Relaxed point defects in V2S2O11 (C2/c)

Each is one defect in a periodic cell, named by the atoms that it adds and removes. Nearby atoms may have rearranged, and its site needn't be the most stable one. Unless it was free, the lattice is the bulk crystal's, which may come from another functional.

One O vacancy (O65S12V12, charge +2), loosely relaxed in r2SCAN:
89
Lattice="-3.4483 0 9.1562 -7.5687 -8.0556 -0.0975 7.5687 -8.0556 0.0975" pbc="T T T"
O -2.369 -8.817 0.411
O -2.344 -3.453 0.423
O 5.233 -6.157 0.489
O -2.541 -11.433 0.799
S -5.654 -9.812 0.835
O -2.533 -6.067 0.781
O 5.066 -8.764 0.879
S 1.913 -12.616 1.023
O -6.36 -8.517 0.988
S 1.908 -7.283 0.996
O 1.162 -5.991 1.149
O 1.077 -2.899 1.079
O 1.194 -11.317 1.183
O 1.074 -13.732 1.347
O 1.083 -8.41 1.298
O -4.502 -9.814 1.745
V -2.553 -10.229 1.817
V -2.549 -4.871 1.808
O -4.463 -4.482 1.807
V 5.025 -7.555 1.888
O 3.094 -7.189 1.873
O -0.855 -15.419 2.274
O -0.865 -10.083 2.284
O -0.84 -4.688 2.268
V -6.747 -7.532 2.678
O -4.836 -7.144 2.746
V 0.833 -4.941 2.717
V 0.818 -10.277 2.779
O 2.71 -4.457 2.778
O 2.747 -9.868 2.888
O -2.834 -13.702 3.267
O -2.811 -8.358 3.274
O -2.756 -2.973 3.292
O -2.95 -11.279 3.403
O -2.886 -5.938 3.411
O 4.682 -8.609 3.51
S -3.664 -12.577 3.573
O -6.795 -8.782 3.646
S -3.622 -7.223 3.603
S 3.978 -9.91 3.704
O 0.765 -11.476 3.801
O 0.796 -6.101 3.781
O -7.019 -6.217 4.146
O 0.615 -3.438 4.14
O 0.582 -8.842 4.155
O -4.129 -12.616 4.992
O -4.056 -7.261 5.027
O 3.591 -9.949 5.16
O -4.177 -10.014 5.393
O 3.252 -7.389 5.447
O -4.248 -4.661 5.373
S 0.217 -3.573 5.529
S 0.123 -8.883 5.555
S -7.399 -6.197 5.567
O -0.576 -4.775 5.739
O -0.571 -10.17 5.778
O -8.179 -7.49 5.832
O -0.723 -2.376 5.828
O -0.669 -7.743 5.902
O -0.687 -13.151 5.967
O -6.253 -11.538 6.374
V -4.214 -11.234 6.39
O 1.354 -8.949 6.442
O -6.206 -6.261 6.42
V -4.252 -5.861 6.396
V 3.177 -8.578 6.473
O -2.566 -11.399 6.906
V -8.434 -9.022 6.876
O -2.561 -6.018 6.879
O -2.503 -0.742 6.891
O -6.558 -8.849 7.265
O 1.047 -6.266 7.344
O 1.043 -11.63 7.372
V -0.859 -11.26 7.409
V -0.89 -5.922 7.404
O -4.505 -13.119 7.815
O -4.488 -7.768 7.848
O -4.515 -2.366 7.839
O -4.694 -10.186 7.974
O -4.602 -4.787 7.993
O 2.977 -7.49 8.05
S -5.345 -8.866 8.169
S 2.235 -6.185 8.235
S -5.334 -3.5 8.171
O -0.869 -10.065 8.433
O -0.889 -4.684 8.384
O -8.509 -9.755 8.575
O -1.083 -7.314 8.73
O -1.085 -12.687 8.759

One O vacancy (O65S12V12, charge +1, atomic moments summing to 1 μB), loosely relaxed in r2SCAN:
89
Lattice="-3.4483 0 9.1562 -7.5687 -8.0556 -0.0975 7.5687 -8.0556 0.0975" pbc="T T T"
O -2.358 -8.825 0.391
O -2.347 -3.457 0.433
O 5.199 -6.142 0.518
O -2.544 -11.433 0.776
S -5.649 -9.8 0.84
O -2.543 -6.061 0.798
O 5.047 -8.753 0.872
S 1.9 -12.621 1.012
O -6.365 -8.509 1.012
S 1.891 -7.268 0.988
O 1.156 -5.97 1.147
O 1.079 -2.885 1.107
O 1.171 -11.331 1.172
O 1.066 -13.744 1.338
O 1.055 -8.387 1.289
V -2.545 -10.219 1.784
O -4.496 -9.806 1.752
V -2.559 -4.859 1.822
O -4.48 -4.491 1.803
V 5.004 -7.558 1.899
O 3.071 -7.189 1.877
O -0.871 -15.42 2.289
O -0.866 -10.083 2.273
O -0.847 -4.685 2.283
V -6.765 -7.533 2.687
V 0.83 -4.929 2.731
V 0.819 -10.271 2.787
O 2.731 -9.873 2.798
O -4.842 -7.146 2.751
O 2.714 -4.464 2.77
O -2.792 -2.986 3.246
O -2.83 -13.697 3.263
O -2.81 -8.347 3.27
O -2.947 -11.275 3.387
O -2.899 -5.931 3.423
O 4.651 -8.628 3.488
S -3.66 -12.57 3.568
S -3.63 -7.221 3.607
S 3.931 -9.929 3.676
O -6.805 -8.781 3.657
O 0.775 -11.479 3.801
O 0.799 -6.108 3.777
O 0.642 -3.459 4.149
O 0.596 -8.861 4.16
O -7.011 -6.211 4.153
O -4.124 -12.614 4.984
O -4.061 -7.271 5.031
O 3.495 -9.979 5.085
O -4.172 -10.016 5.403
O -4.246 -4.67 5.386
O 3.34 -7.359 5.478
S 0.219 -3.563 5.541
S 0.159 -8.886 5.579
S -7.396 -6.181 5.574
O -0.539 -4.799 5.737
O -0.564 -10.176 5.785
O -0.721 -2.407 5.821
O -0.664 -7.752 5.889
O -8.187 -7.453 5.855
O -0.667 -13.117 5.96
O -6.229 -11.557 6.373
V -4.215 -11.237 6.402
O -6.202 -6.252 6.425
V -4.241 -5.872 6.41
O 1.357 -8.939 6.453
V 3.263 -8.563 6.495
O -2.568 -0.765 6.832
O -2.559 -11.429 6.899
V -8.433 -9.013 6.869
O -2.55 -6.024 6.87
O -6.48 -8.885 7.222
O 1.049 -11.633 7.382
V -0.858 -11.252 7.39
O 1.042 -6.262 7.362
V -0.872 -5.913 7.392
O -4.53 -13.101 7.853
O -4.453 -7.767 7.856
O -4.507 -2.381 7.858
O -4.626 -10.189 7.99
O -4.601 -4.8 8.008
S -5.319 -8.875 8.143
O 2.967 -7.466 8.097
S -5.331 -3.509 8.18
S 2.227 -6.184 8.267
O -0.877 -10.066 8.429
O -0.888 -4.679 8.378
O -8.53 -9.736 8.586
O -1.09 -7.307 8.729
O -1.087 -12.697 8.755

One V vacancy (O66S12V11, charge -1), loosely relaxed in r2SCAN:
89
Lattice="-3.4483 0 9.1562 -7.5687 -8.0556 -0.0975 7.5687 -8.0556 0.0975" pbc="T T T"
O -2.359 -8.825 0.406
O -2.41 -3.519 0.376
O 5.272 -6.135 0.542
O -2.545 -11.425 0.774
O -2.559 -6.118 0.789
S -5.7 -10.012 0.937
S 1.891 -12.571 0.981
O 5.103 -8.747 0.962
S 1.938 -7.24 0.993
O -6.538 -8.887 1.097
O 0.982 -13.627 1.191
O 1.246 -11.222 1.155
O 1.22 -5.95 1.156
O 1.097 -8.36 1.301
O 1.23 -3.235 1.273
V -2.589 -10.235 1.814
O -4.473 -9.899 1.818
V -2.584 -4.933 1.831
O -4.504 -4.53 1.804
O 3.12 -7.186 1.897
V 5.028 -7.523 1.955
O -0.852 -4.682 2.235
O -0.863 -10.056 2.273
O -0.824 -15.524 2.425
V 0.818 -4.838 2.726
V 0.814 -10.229 2.75
O 2.758 -9.848 2.818
O -4.81 -7.25 2.837
O 2.799 -4.535 2.856
O -7.392 -7.396 3.124
O -2.746 -13.774 3.301
O -2.694 -8.383 3.283
O -2.792 -2.982 3.288
O -2.833 -11.359 3.418
O -2.833 -5.968 3.393
S -3.574 -12.638 3.612
O 4.66 -8.624 3.57
S -3.597 -7.288 3.565
S 3.939 -9.916 3.706
O 0.78 -11.441 3.765
O 0.784 -6.038 3.76
O 0.075 -14.083 4.047
O 0.628 -3.424 4.134
O 0.641 -8.815 4.163
O -3.984 -12.672 5.044
O 3.473 -9.988 5.122
O -3.876 -7.307 5.067
O -4.229 -10.052 5.329
O -4.168 -4.709 5.335
O 3.376 -7.378 5.512
S -7.565 -6.243 5.501
S 0.185 -8.857 5.572
S 0.201 -3.501 5.556
O -0.558 -10.138 5.749
O -8.213 -7.542 5.677
O -0.516 -4.797 5.739
O -0.636 -7.722 5.893
O -0.635 -2.384 5.891
O -0.768 -13.167 6.025
O -6.223 -6.294 6.08
O -6.168 -11.627 6.331
V -4.211 -5.936 6.326
V -4.24 -11.235 6.376
O 1.368 -8.928 6.471
V 3.304 -8.598 6.513
O -2.574 -11.349 6.909
O -2.545 -5.99 6.932
O -2.6 -0.77 6.93
O 1.026 -11.613 7.304
O -6.545 -8.916 7.259
V -0.866 -11.196 7.385
V -8.492 -8.676 7.384
O 1.076 -6.265 7.393
V -0.842 -5.864 7.358
O -4.47 -13.139 7.846
O -4.532 -7.734 7.827
O -4.499 -2.464 7.843
O -4.714 -4.884 7.936
O -4.628 -10.15 7.969
O 2.974 -7.504 8.117
S -5.373 -3.566 8.136
S -5.36 -8.864 8.152
S 2.267 -6.202 8.282
O -0.858 -9.976 8.385
O -8.547 -7.437 8.36
O -0.813 -4.668 8.388
O -1.016 -12.573 8.737
O -8.58 -10.055 8.66
O -1.042 -7.284 8.742

One V vacancy (O66S12V11, charge -2, atomic moments summing to 0.8 μB), loosely relaxed in r2SCAN:
89
Lattice="-3.4483 0 9.1562 -7.5687 -8.0556 -0.0975 7.5687 -8.0556 0.0975" pbc="T T T"
O -2.329 -8.815 0.41
O -2.366 -3.462 0.414
O 5.333 -6.112 0.546
O -2.585 -11.41 0.773
S -5.697 -9.997 0.812
O -2.56 -6.065 0.777
O -6.556 -8.877 0.929
O 5.092 -8.745 0.947
S 1.874 -12.564 0.992
S 1.865 -7.239 0.96
O 1.141 -5.946 1.119
O 0.971 -13.62 1.227
O 1.225 -11.214 1.152
O 1.238 -3.216 1.203
O 1.023 -8.358 1.277
V -2.629 -10.21 1.801
O -4.497 -9.85 1.752
V -2.601 -4.898 1.838
O -4.513 -4.499 1.807
V 4.96 -7.508 1.921
O 3.035 -7.178 1.861
O -0.899 -10.038 2.278
O -0.872 -4.659 2.264
O -0.817 -15.621 2.641
V 0.777 -10.218 2.748
O -4.842 -7.242 2.737
V 0.812 -4.832 2.697
O 2.727 -9.861 2.833
O 2.793 -4.533 2.812
O -7.781 -8.471 3.13
O -2.744 -13.747 3.266
O -2.759 -8.37 3.302
O -2.813 -2.979 3.294
O -2.87 -11.332 3.406
O -2.887 -5.953 3.38
S -3.676 -7.269 3.535
S -3.59 -12.624 3.586
O 4.626 -8.624 3.56
S 3.917 -9.91 3.711
O 0.795 -6.036 3.728
O 0.73 -11.424 3.764
O 0.668 -3.426 4.118
O 0.629 -8.804 4.163
O -6.974 -5.993 4.216
O -4.011 -12.671 5.011
O -4.025 -7.27 5.023
O 3.469 -9.985 5.135
O -4.305 -4.688 5.313
O -4.215 -10.052 5.373
O 3.362 -7.365 5.496
S 0.217 -3.503 5.536
S 0.192 -8.863 5.579
S -7.378 -6.139 5.562
O -0.533 -10.154 5.749
O -8.057 -7.487 5.742
O -0.505 -4.796 5.704
O -0.643 -7.737 5.904
O -0.613 -2.377 5.854
O -0.697 -13.16 6.168
O -6.165 -11.628 6.326
V -4.305 -5.902 6.319
V -4.223 -11.255 6.398
O 1.377 -8.916 6.466
V 3.336 -8.576 6.514
O -6.17 -6.241 6.494
O -2.551 -11.383 6.885
O -2.569 -6.001 6.85
O -2.556 -0.696 6.894
O 1.092 -11.598 7.346
O -6.471 -8.927 7.258
V -8.42 -8.574 7.298
V -0.905 -5.879 7.314
V -0.831 -11.262 7.364
O 1.057 -6.255 7.422
O -4.471 -13.127 7.811
O -4.427 -7.791 7.857
O -4.493 -2.345 7.89
O -4.602 -10.2 8.007
O -4.558 -4.758 7.986
O 2.982 -7.484 8.096
S -5.302 -8.886 8.164
S -5.309 -3.495 8.179
S 2.265 -6.187 8.271
O -0.894 -4.678 8.34
O -0.832 -10.037 8.367
O -8.464 -7.407 8.357
O -8.532 -10.055 8.578
O -1.122 -7.297 8.708
O -1.032 -12.595 8.753

One S vacancy (O66S11V12, charge -6), loosely relaxed in r2SCAN:
89
Lattice="-3.4483 0 9.1562 -7.5687 -8.0556 -0.0975 7.5687 -8.0556 0.0975" pbc="T T T"
O -2.249 -3.544 0.19
O -2.381 -6.149 0.443
O -2.456 -8.938 0.46
O 5.145 -6.14 0.546
S 1.675 -12.651 0.902
O -2.607 -11.501 0.934
S -5.685 -9.941 0.897
O 5.051 -8.809 0.945
S 1.909 -7.268 1.011
O -6.46 -8.74 1.116
O 1.179 -5.966 1.101
O 1.123 -11.312 1.317
O 1.045 -8.37 1.339
O -4.483 -4.601 1.33
O 1.115 -3.087 1.326
V -2.574 -4.91 1.397
O 0.921 -13.718 1.483
V -2.655 -10.236 1.889
O -4.511 -9.899 1.898
O 3.047 -7.187 1.941
V 5.053 -7.578 1.953
O -0.895 -4.689 2.08
O -0.934 -15.456 2.358
O -0.917 -10.083 2.385
O -4.73 -7.273 2.583
V 0.729 -4.817 2.648
O 2.721 -4.492 2.821
V 0.754 -10.294 2.887
O 2.701 -9.939 2.916
V -6.704 -7.402 2.956
O -2.657 -8.34 3.134
O -2.837 -5.936 3.087
O -2.827 -13.71 3.308
O -2.787 -2.957 3.275
S -3.529 -7.215 3.422
O -2.957 -11.312 3.528
S -3.689 -12.612 3.629
O 4.589 -8.612 3.553
O 0.694 -6.045 3.664
S 3.928 -9.929 3.753
O 0.659 -11.473 3.93
O -6.718 -8.734 3.879
O -6.752 -6.173 3.986
O 0.454 -3.489 4.078
O 0.681 -8.82 4.189
O -3.839 -7.216 4.849
O -4.179 -12.691 5.024
O -4.369 -4.606 5.054
O 3.546 -9.96 5.184
O -4.628 -10.006 5.36
S 0.008 -3.58 5.503
S 0.206 -8.797 5.609
O 3.415 -7.32 5.578
O -0.734 -4.864 5.638
O -0.641 -9.987 5.784
O -0.587 -7.61 5.806
O -8.293 -7.366 5.789
O -0.782 -2.444 5.852
V -4.281 -5.744 6.203
O -6.377 -11.776 6.273
V -4.462 -11.236 6.352
O 1.361 -8.838 6.496
O -0.434 -12.71 6.584
V 3.425 -8.538 6.614
O -5.754 -6.25 6.59
O -2.822 -11.163 6.727
O -2.555 -6.262 6.914
O 1.605 -11.39 7.021
O -2.564 -0.639 7.012
V -8.308 -8.216 7.148
V -1.044 -11.331 7.185
O -6.439 -8.828 7.268
V -0.966 -5.963 7.302
O 1.029 -6.292 7.386
O -4.08 -4.495 7.843
O -4.605 -13.079 7.886
S -5.012 -3.349 7.97
O -4.912 -10.438 8.057
O -4.26 -8.126 8.069
O -4.283 -2.102 8.091
S -5.351 -9.018 8.226
O 2.972 -7.429 8.185
S 2.175 -6.184 8.297
O -0.97 -4.709 8.288
O -8.342 -7.15 8.367
O -0.393 -10.583 8.505
O -1.854 -12.688 8.625
O -8.567 -10.001 8.721
O -1.037 -7.369 8.777

One S vacancy (O66S11V12, charge -5, atomic moments summing to 0.8 μB), loosely relaxed in r2SCAN:
89
Lattice="-3.4483 0 9.1562 -7.5687 -8.0556 -0.0975 7.5687 -8.0556 0.0975" pbc="T T T"
O -2.253 -3.526 0.207
O -2.453 -8.921 0.463
O -2.376 -6.121 0.481
O 5.157 -6.14 0.546
S 1.7 -12.652 0.942
O -2.615 -11.495 0.906
S -5.701 -9.921 0.919
O 5.113 -8.792 0.96
S 1.908 -7.259 1.007
O 1.183 -5.955 1.12
O -6.467 -8.711 1.174
O 1.138 -11.3 1.294
O 1.042 -8.359 1.334
O 1.09 -3.06 1.333
V -2.557 -4.888 1.446
O -4.468 -4.586 1.387
O 0.938 -13.687 1.59
V -2.649 -10.243 1.876
O -4.517 -9.895 1.894
O 3.062 -7.194 1.921
V 5.065 -7.559 1.957
O -0.892 -4.674 2.127
O -0.916 -15.393 2.389
O -0.916 -10.093 2.358
O -4.748 -7.283 2.617
V 0.752 -4.815 2.67
O 2.728 -4.487 2.793
V 0.761 -10.28 2.856
O 2.707 -9.913 2.884
V -6.71 -7.371 2.95
O -2.665 -8.348 3.136
O -2.849 -5.943 3.115
O -2.838 -13.71 3.33
O -2.789 -2.949 3.252
S -3.528 -7.226 3.444
O -2.958 -11.309 3.516
O 4.601 -8.602 3.545
S -3.698 -12.604 3.629
S 3.927 -9.918 3.73
O 0.72 -6.037 3.686
O 0.684 -11.467 3.894
O -6.777 -8.681 3.905
O -6.734 -6.163 4.059
O 0.524 -3.473 4.114
O 0.664 -8.817 4.171
O -3.838 -7.234 4.871
O -4.216 -12.667 5.013
O -4.345 -4.624 5.047
O 3.532 -9.959 5.157
O -4.553 -9.993 5.392
O 3.376 -7.314 5.547
S 0.051 -3.562 5.531
S 0.196 -8.814 5.593
O -8.213 -7.514 5.709
O -0.671 -4.857 5.655
O -0.627 -10.027 5.757
O -0.608 -7.642 5.816
O -0.776 -2.44 5.853
V -4.298 -5.751 6.201
O -6.353 -11.71 6.333
V -4.416 -11.226 6.386
O 1.356 -8.859 6.478
O -5.81 -6.276 6.457
O -0.475 -12.829 6.577
V 3.39 -8.529 6.582
O -2.766 -11.24 6.732
O -2.559 -6.225 6.885
O 1.51 -11.435 7.039
O -2.588 -0.64 6.969
V -0.982 -11.384 7.137
V -8.328 -8.314 7.114
O -6.46 -8.916 7.276
V -0.97 -5.94 7.309
O 1.02 -6.273 7.388
O -4.156 -4.528 7.825
O -4.595 -13.079 7.887
O -4.344 -8.006 8.04
S -5.075 -3.366 7.966
O -4.328 -2.127 8.022
O -4.79 -10.37 8.086
S -5.35 -8.991 8.23
O 2.959 -7.432 8.164
O -8.351 -7.193 8.275
S 2.176 -6.179 8.291
O -0.993 -4.689 8.295
O -0.437 -10.633 8.505
O -1.819 -12.773 8.673
O -8.617 -9.955 8.726
O -1.055 -7.35 8.767

One interstitial O atom (O67S12V12, charge -2), loosely relaxed in r2SCAN:
91
Lattice="-3.4483 0 9.1562 -7.5687 -8.0556 -0.0975 7.5687 -8.0556 0.0975" pbc="T T T"
O -2.304 -8.817 0.431
O 5.192 -6.189 0.518
O -2.07 -3.492 0.5
O -2.559 -11.425 0.779
O 5.061 -8.822 0.905
O -2.466 -6.064 0.853
S 1.914 -12.566 1.013
S -5.609 -9.807 1.006
O -6.271 -8.469 1.04
S 1.871 -7.246 0.989
O 1.183 -11.284 1.244
O 1.176 -5.948 1.219
O 1.028 -8.358 1.323
O 1.099 -13.683 1.426
O -4.412 -4.424 1.741
O 1.113 -2.747 1.669
V -2.534 -10.222 1.804
O -4.378 -9.7 1.838
O 3.089 -7.22 1.831
V -2.496 -4.82 1.824
V 5.028 -7.586 1.882
O -0.852 -15.483 2.234
O -0.857 -10.081 2.288
O -0.811 -4.737 2.412
V -6.716 -7.489 2.655
O -4.781 -7.098 2.744
O 2.799 -4.465 2.745
V 0.818 -10.204 2.826
O 2.748 -9.845 2.82
V 0.883 -4.86 2.831
O -2.777 -13.74 3.234
O -2.724 -8.275 3.274
O -2.769 -2.954 3.259
O -2.858 -11.326 3.405
O 4.653 -8.606 3.525
O -2.882 -5.873 3.47
S -3.599 -12.611 3.568
O -6.694 -8.745 3.614
S -3.582 -7.178 3.62
S 3.944 -9.908 3.692
O 0.775 -11.378 3.882
O 0.948 -6.052 3.865
O -7.082 -6.199 4.028
O 0.534 -8.739 4.099
O 0.66 -3.455 4.221
O -4.089 -12.673 4.956
O -4.038 -7.278 5.027
O 3.495 -9.994 5.099
O -4.394 -4.683 5.303
O -4.265 -10.026 5.357
S -7.557 -6.375 5.44
S 0.059 -8.741 5.525
O 3.343 -7.415 5.518
O -8.135 -7.767 5.551
S 0.192 -3.543 5.629
O -0.811 -9.893 5.733
O -0.568 -4.824 5.735
O -0.651 -7.513 5.8
O -0.974 -13.466 5.854
O -0.674 -2.434 5.945
O -6.347 -6.386 6.281
O -6.22 -11.676 6.426
V -4.22 -11.243 6.381
O 1.276 -8.869 6.369
V -4.428 -5.85 6.367
V 3.218 -8.632 6.521
O -2.625 -11.425 6.819
O 0.655 -11.676 6.925
O -2.7 -5.89 6.916
O -2.654 -0.814 6.934
V -8.51 -8.687 7.213
O -6.561 -9.028 7.319
V -0.992 -5.877 7.32
V -0.793 -11.146 7.401
O 1.006 -6.297 7.38
O -4.754 -2.411 7.677
O -4.561 -7.762 7.791
O -5.018 -4.881 7.82
O -4.51 -13.202 7.854
O -4.593 -10.175 8.014
O 2.898 -7.556 8.105
O -8.504 -7.4 8.132
S -5.347 -8.908 8.156
S 2.186 -6.241 8.249
O -0.835 -4.692 8.355
O -0.563 -9.984 8.501
S -4.561 -3.589 8.481
O -1.2 -7.279 8.71
O -1.196 -12.64 8.755
O -8.663 -10.01 8.752
O -3.22 -3.83 8.857

One interstitial O atom (O67S12V12, charge -1, atomic moments summing to 0.8 μB), loosely relaxed in r2SCAN:
91
Lattice="-3.4483 0 9.1562 -7.5687 -8.0556 -0.0975 7.5687 -8.0556 0.0975" pbc="T T T"
O -2.346 -8.83 0.421
O 5.188 -6.191 0.507
O -2.11 -3.525 0.498
O -2.591 -11.442 0.786
O 5.054 -8.817 0.907
O -2.459 -6.113 0.907
S 1.948 -12.561 0.992
S -5.613 -9.815 1.034
S 1.895 -7.23 0.998
O -6.291 -8.487 1.094
O 1.23 -11.265 1.18
O 1.192 -5.934 1.212
O 1.053 -8.351 1.311
O 1.116 -13.672 1.372
O -4.401 -4.436 1.743
O 1.12 -2.782 1.665
V -2.539 -10.235 1.804
O -4.385 -9.711 1.868
V 5.029 -7.583 1.888
O 3.099 -7.201 1.863
V -2.486 -4.853 1.856
O -0.852 -15.461 2.241
O -0.845 -10.095 2.231
O -0.799 -4.733 2.401
V -6.733 -7.483 2.689
V 0.826 -10.195 2.774
O 2.761 -9.837 2.797
O -4.798 -7.092 2.794
V 0.895 -4.85 2.835
O 2.815 -4.465 2.771
O -2.756 -13.735 3.268
O -2.721 -8.271 3.254
O -2.772 -2.965 3.265
O -2.84 -11.316 3.421
O 4.671 -8.613 3.522
O -2.885 -5.87 3.498
S -3.58 -12.603 3.586
S -3.575 -7.184 3.634
S 3.949 -9.909 3.68
O -6.732 -8.709 3.685
O 0.79 -11.374 3.825
O 0.95 -6.041 3.87
O -7.133 -6.142 4.042
O 0.506 -8.747 4.061
O 0.658 -3.447 4.217
O -4.065 -12.658 4.982
O 3.478 -9.987 5.084
O -3.991 -7.312 5.054
O -4.266 -10.033 5.366
O -4.356 -4.716 5.378
S 0.045 -8.752 5.487
O 3.375 -7.399 5.506
S -7.521 -6.316 5.473
O -8.252 -7.62 5.601
S 0.186 -3.519 5.623
O -0.798 -9.94 5.697
O -0.688 -7.548 5.782
O -0.576 -4.799 5.755
O -0.665 -2.399 5.933
O -0.797 -13.281 5.974
O 1.266 -8.861 6.328
O -6.29 -6.456 6.257
O -6.216 -11.659 6.416
V -4.236 -11.245 6.388
V -4.362 -5.921 6.401
V 3.211 -8.625 6.486
O 0.771 -11.673 6.822
O -2.613 -11.392 6.867
O -2.669 -5.923 6.964
O -2.689 -0.849 6.965
V -0.815 -11.218 7.321
O -6.599 -8.986 7.307
V -8.552 -8.66 7.255
V -0.947 -5.856 7.346
O 1.005 -6.283 7.363
O -4.996 -2.54 7.553
O -4.503 -13.219 7.838
O -4.556 -7.795 7.796
O -5.008 -4.996 7.896
O -4.659 -10.2 7.998
O 2.871 -7.575 8.085
S -5.384 -8.912 8.153
O -8.572 -7.39 8.193
S 2.187 -6.25 8.244
O -0.562 -10.052 8.372
O -0.831 -4.674 8.385
S -4.649 -3.635 8.451
O -1.11 -12.633 8.73
O -1.14 -7.275 8.729
O -8.663 -9.988 8.774
O -3.266 -3.676 8.759

One interstitial V atom (O66S12V13, charge +5), loosely relaxed in r2SCAN:
91
Lattice="-3.4483 0 9.1562 -7.5687 -8.0556 -0.0975 7.5687 -8.0556 0.0975" pbc="T T T"
O -2.313 -3.423 0.332
O -2.358 -8.864 0.396
O 5.158 -6.199 0.543
O -2.588 -11.47 0.732
O -2.631 -6.187 0.745
S 1.846 -12.539 0.907
V 3.913 -10.247 0.933
S -5.731 -9.966 0.945
O 1.114 -11.259 1.042
O 4.705 -8.782 0.974
S 1.875 -7.18 1.022
O 1.158 -5.883 1.143
O -6.468 -8.662 1.177
O 1.047 -8.31 1.344
O 1.182 -13.682 1.416
O 1.018 -3.033 1.366
O -4.396 -4.175 1.546
V -2.622 -10.251 1.726
O -4.519 -9.883 1.807
V -2.586 -5.042 1.821
O 3.041 -7.082 1.953
V 4.986 -7.152 2.12
O -0.934 -4.755 2.211
O -0.953 -15.413 2.261
O -0.921 -10.098 2.274
O 2.826 -9.763 2.585
V 0.724 -10.182 2.732
V -6.698 -7.595 2.736
O -4.867 -7.233 2.772
V 0.757 -4.882 2.757
O 2.736 -4.549 2.918
O -2.697 -2.706 2.919
O -2.742 -13.741 3.229
O -2.795 -8.401 3.244
O -2.87 -11.348 3.383
O -2.977 -5.975 3.39
S -3.622 -12.583 3.625
S 3.992 -9.76 3.621
O 4.623 -8.424 3.56
S -3.632 -7.317 3.623
O 0.813 -11.436 3.688
O 0.691 -6.104 3.744
O -6.794 -8.737 3.805
O -7.109 -6.111 4.048
O 0.533 -3.483 4.123
O 0.619 -8.892 4.197
O 3.502 -9.995 4.953
O -4.038 -7.353 5.036
O -3.881 -12.691 5.075
O -4.362 -10.096 5.298
O -4.136 -4.728 5.412
O 3.286 -7.335 5.518
S -7.412 -6.189 5.495
S 0.112 -3.549 5.544
S 0.214 -8.892 5.624
O -8.219 -7.386 5.728
O -0.553 -4.854 5.757
O -0.683 -13.032 5.938
O -0.542 -10.19 5.868
O -0.625 -7.786 5.939
O -0.672 -2.422 5.926
O -6.189 -11.693 6.293
O -6.213 -6.207 6.318
V -4.407 -11.237 6.373
V -4.195 -5.948 6.41
O 1.409 -8.995 6.483
V 3.298 -8.534 6.541
O -2.588 -0.692 6.837
O -2.501 -11.342 6.927
O -2.546 -6.113 6.915
V -0.882 -11.54 7.115
O 1.156 -11.715 7.25
O -6.578 -8.941 7.265
V -8.498 -8.582 7.331
O 1.08 -6.271 7.383
V -0.858 -5.893 7.396
O -4.4 -2.431 7.745
O -4.539 -7.752 7.824
O -4.641 -10.177 7.924
O -4.483 -13.137 7.95
O -4.538 -4.851 8.046
S -5.229 -3.561 8.001
S -5.376 -8.867 8.129
O 2.968 -7.517 8.163
S 2.247 -6.215 8.272
O -8.567 -7.394 8.359
O -0.895 -4.669 8.383
O -1.206 -12.725 8.636
O -0.375 -10.286 8.638
O -8.758 -9.976 8.682
O -1.054 -7.284 8.792

One interstitial V atom (O66S12V13, charge +4, atomic moments summing to 1 μB), loosely relaxed in r2SCAN:
91
Lattice="-3.4483 0 9.1562 -7.5687 -8.0556 -0.0975 7.5687 -8.0556 0.0975" pbc="T T T"
O -2.362 -8.866 0.399
O -2.318 -3.43 0.358
O 5.175 -6.112 0.512
O -2.578 -11.465 0.724
O -2.613 -6.195 0.755
S 1.849 -12.554 0.922
S -5.724 -9.959 0.939
V 3.893 -10.273 0.964
O 4.711 -8.798 0.989
S 1.875 -7.185 1.008
O 1.13 -11.264 1.059
O 1.15 -5.892 1.137
O -6.457 -8.661 1.172
O 1.047 -8.321 1.322
O 1.025 -3.029 1.36
O 1.177 -13.677 1.466
O -4.386 -4.193 1.565
V -2.614 -10.263 1.737
O -4.512 -9.887 1.801
V -2.567 -5.052 1.834
O 3.037 -7.096 1.932
V 4.999 -7.219 2.06
O -0.93 -15.443 2.232
O -0.922 -4.757 2.227
O -0.915 -10.092 2.273
O 2.823 -9.773 2.596
V 0.726 -10.178 2.742
V -6.719 -7.591 2.747
O -4.864 -7.247 2.767
V 0.784 -4.88 2.759
O 2.736 -4.532 2.92
O -2.707 -2.716 2.939
O -2.75 -13.745 3.236
O -2.788 -8.396 3.252
O -2.876 -11.339 3.376
O -2.977 -5.976 3.399
S -3.598 -12.602 3.61
S 3.992 -9.758 3.649
O 4.609 -8.43 3.599
S -3.639 -7.318 3.621
O 0.818 -11.431 3.697
O -6.811 -8.746 3.804
O 0.723 -6.098 3.752
O -7.095 -6.131 4.057
O 0.534 -3.475 4.115
O 0.654 -8.87 4.174
O 3.48 -10.013 4.969
O -4.043 -7.359 5.036
O -3.885 -12.67 5.067
O -4.342 -10.093 5.302
O -4.157 -4.734 5.412
O 3.262 -7.32 5.521
S -7.426 -6.173 5.508
S 0.12 -3.544 5.539
S 0.209 -8.902 5.601
O -8.208 -7.396 5.731
O -0.561 -4.844 5.745
O -0.534 -10.185 5.807
O -0.671 -13.032 5.94
O -0.614 -7.778 5.907
O -0.673 -2.42 5.912
O -6.191 -11.682 6.288
O -6.21 -6.219 6.32
V -4.382 -11.248 6.364
V -4.207 -5.958 6.41
O 1.404 -8.998 6.475
V 3.276 -8.511 6.551
O -2.603 -0.689 6.837
O -2.555 -6.117 6.902
O -2.503 -11.299 6.958
V -0.88 -11.487 7.182
O 1.161 -11.71 7.269
O -6.586 -8.938 7.269
V -8.513 -8.573 7.316
O 1.066 -6.256 7.36
V -0.86 -5.893 7.379
O -4.544 -7.761 7.825
O -4.405 -2.423 7.775
O -4.48 -13.127 7.866
O -4.652 -10.183 7.925
S -5.23 -3.558 8.023
S -5.383 -8.878 8.132
O -4.537 -4.848 8.052
O 2.948 -7.497 8.151
S 2.232 -6.179 8.262
O -8.574 -7.394 8.358
O -0.902 -4.673 8.371
O -0.388 -10.298 8.648
O -1.22 -12.763 8.661
O -8.754 -9.975 8.675
O -1.062 -7.286 8.771
